Relaxed structures: ScIn2Bi2As

In ScIn2Bi2As, every Sc atom was replaced by Ti, Y or Lu. Each began in the structure of ScIn2Bi2As, and the atoms and the lattice relaxed within its symmetry.

ScIn2Bi2As (P-6m2), unstable to distortion according to a learned potential, relaxed in PBE+D3(BJ) (VASP):
{"group": "P-6m2", "cell": {"a": 4.663, "c": 11.041}, "sites": [["As", "1d", "1/3", "2/3", 0.5], ["Bi", "2g", 0, 0, 0.1659], ["In", "2h", "1/3", "2/3", 0.2579], ["Sc", "1b", 0, 0, 0.5]]}

ScIn2Bi2As (P-6m2), unstable to distortion according to a learned potential, relaxed in r2SCAN+rVV10 (VASP):
{"group": "P-6m2", "cell": {"a": 4.663, "c": 11.184}, "sites": [["As", "1d", "1/3", "2/3", 0.5], ["Bi", "2g", 0, 0, 0.1727], ["In", "2h", "1/3", "2/3", 0.2612], ["Sc", "1b", 0, 0, 0.5]]}

LuIn2Bi2As (P-6m2), unstable to distortion according to a learned potential, relaxed in r2SCAN+rVV10 (VASP):
{"group": "P-6m2", "cell": {"a": 4.738, "c": 11.228}, "sites": [["As", "1d", "1/3", "2/3", 0.5], ["Bi", "2g", 0, 0, 0.176], ["In", "2h", "1/3", "2/3", 0.26], ["Lu", "1b", 0, 0, 0.5]]}

LuIn2Bi2As (P-6m2), held on the lattice of ScIn2Bi2As, relaxed in PBE+D3(BJ) (VASP):
{"group": "P-6m2", "cell": {"a": 4.688, "c": 10.971}, "sites": [["As", "1d", "1/3", "2/3", 0.5], ["Bi", "2g", 0, 0, 0.1657], ["In", "2h", "1/3", "2/3", 0.255], ["Lu", "1b", 0, 0, 0.5]]}
